Relaxed point defects in Li2FeAlO4 (Pc)

Each is one defect in a periodic cell, named by the atoms that it adds and removes. Nearby atoms may have rearranged, and its site needn't be the most stable one. Unless it was free, the lattice is the bulk crystal's, which may come from another functional.

One O vacancy (Al16Fe16Li32O63), relaxed in r2SCAN+U:
127
Lattice="0 -10.7928 0 9.9236 5.3964 0.0003 -9.9093 -10.7928 12.6495" pbc="T T T"
Al 7.417 -6.33 0.013
Al 2.438 -6.241 0.022
O 2.96 -4.56 0.031
Li 4.946 -4.509 0.005
Al 7.418 -0.896 0.033
Li 9.884 0.905 0.02
Li 0.034 -9.915 0.081
O 8.006 -4.693 0.052
O 7.874 0.81 0.075
Fe 2.625 -8.838 1.285
Fe 7.372 -3.469 1.333
O 2.988 -1.814 1.427
O 3.018 -6.984 1.498
O 7.955 -1.68 1.519
O 7.894 3.566 1.474
Li 0.01 -7.206 1.622
Li 4.927 -7.098 1.6
Fe 2.451 -3.61 1.573
Li -0.009 -1.752 1.601
Li 4.948 -1.787 1.577
Fe 7.309 1.769 1.591
O 0.585 -9.048 1.711
O 0.56 -3.675 1.733
O 5.52 -3.683 1.721
O 5.399 1.71 1.746
Li 7.354 -6.522 3.145
O -1.852 -4.394 3.129
O 3.165 -4.375 3.145
O 0.586 -11.576 3.235
Al 0.995 -9.865 3.168
O 2.873 -9.877 3.193
Li 2.452 -6.233 3.161
Al -0.077 -4.469 3.177
Al 4.931 -4.465 3.169
Li 2.59 -1.108 3.162
Li 7.387 -0.859 3.166
O 5.293 -0.752 3.237
Al 4.696 0.911 3.171
O 0.472 -6.141 3.259
O 5.489 -6.143 3.255
O 0.585 -8.999 4.648
O 5.291 -9.001 4.599
O 0.455 -3.581 4.62
O 5.5 -3.604 4.618
Fe -0.016 -12.554 4.729
Fe -0.011 -7.207 4.722
Fe 4.92 -7.157 4.747
Li -2.554 -3.633 4.759
Li 2.438 -3.637 4.779
Fe 4.932 -1.804 4.762
O -1.922 -12.465 4.857
Li -2.544 -8.92 4.937
Li 2.605 -8.926 4.94
O -1.912 -7.121 4.888
O 3.043 -7.052 4.893
O 3.052 -1.752 4.939
O -4.28 -11.765 6.289
O 0.677 -11.762 6.286
Al -2.513 -11.691 6.341
Li 0.012 -9.905 6.322
O -4.275 -6.377 6.286
O 0.655 -6.366 6.276
Al -2.507 -6.299 6.347
Li -0.025 -4.498 6.321
Li 4.942 -4.514 6.341
Li -4.968 -15.317 6.353
Al 2.444 -11.707 6.374
O -1.987 -10.005 6.389
O 2.983 -10.03 6.443
Al 2.42 -6.28 6.357
O -2.021 -4.607 6.38
O 2.958 -4.606 6.402
O -1.981 -12.581 7.77
O -1.983 -7.187 7.783
O 2.964 -7.186 7.775
O 2.972 -1.789 7.813
Fe -2.499 -14.389 7.911
Li -4.971 -12.568 7.933
Li -0.005 -12.57 7.936
Fe -2.493 -8.996 7.923
Fe 2.46 -8.996 7.941
Li -4.966 -7.176 7.941
Li -0.003 -7.171 7.932
Fe 2.45 -3.595 7.915
O -4.38 -9.091 8.04
O 0.562 -3.691 8.044
O -4.387 -14.481 8.052
O 0.571 -9.089 8.053
O -1.797 -15.225 9.436
O -6.753 -9.832 9.424
O -1.799 -9.838 9.443
Li -7.442 -17.08 9.517
Al -4.981 -15.294 9.513
O -6.75 -15.226 9.458
Li -7.439 -11.684 9.499
Li -2.474 -11.694 9.509
Al -4.987 -9.899 9.5
Al -0.03 -9.903 9.509
Li -2.482 -6.29 9.507
Al -0.029 -4.497 9.51
O -4.47 -16.98 9.56
O -4.461 -11.581 9.555
O 0.496 -11.583 9.558
O 0.494 -6.18 9.554
O -4.43 -14.416 10.943
O 0.509 -14.404 10.938
O -4.452 -9.004 10.926
O 0.49 -9.016 10.942
Fe -4.98 -17.995 11.077
Li -7.456 -14.415 11.075
Li -2.446 -14.444 11.104
Fe -4.963 -12.612 11.064
Fe 0.011 -12.596 11.088
Li -7.442 -9.052 11.066
Li -2.486 -9.023 11.083
Fe -0.012 -7.203 11.065
O -6.868 -17.902 11.24
O -6.854 -12.562 11.171
O -1.879 -12.504 11.232
O -1.9 -7.144 11.205
O -4.26 -17.165 12.6
O -9.239 -17.122 12.607
O -9.216 -11.804 12.602
O -4.259 -11.787 12.599
Al -7.447 -11.733 12.624
O -6.866 -10.1 12.578
Li -4.956 -9.953 12.607
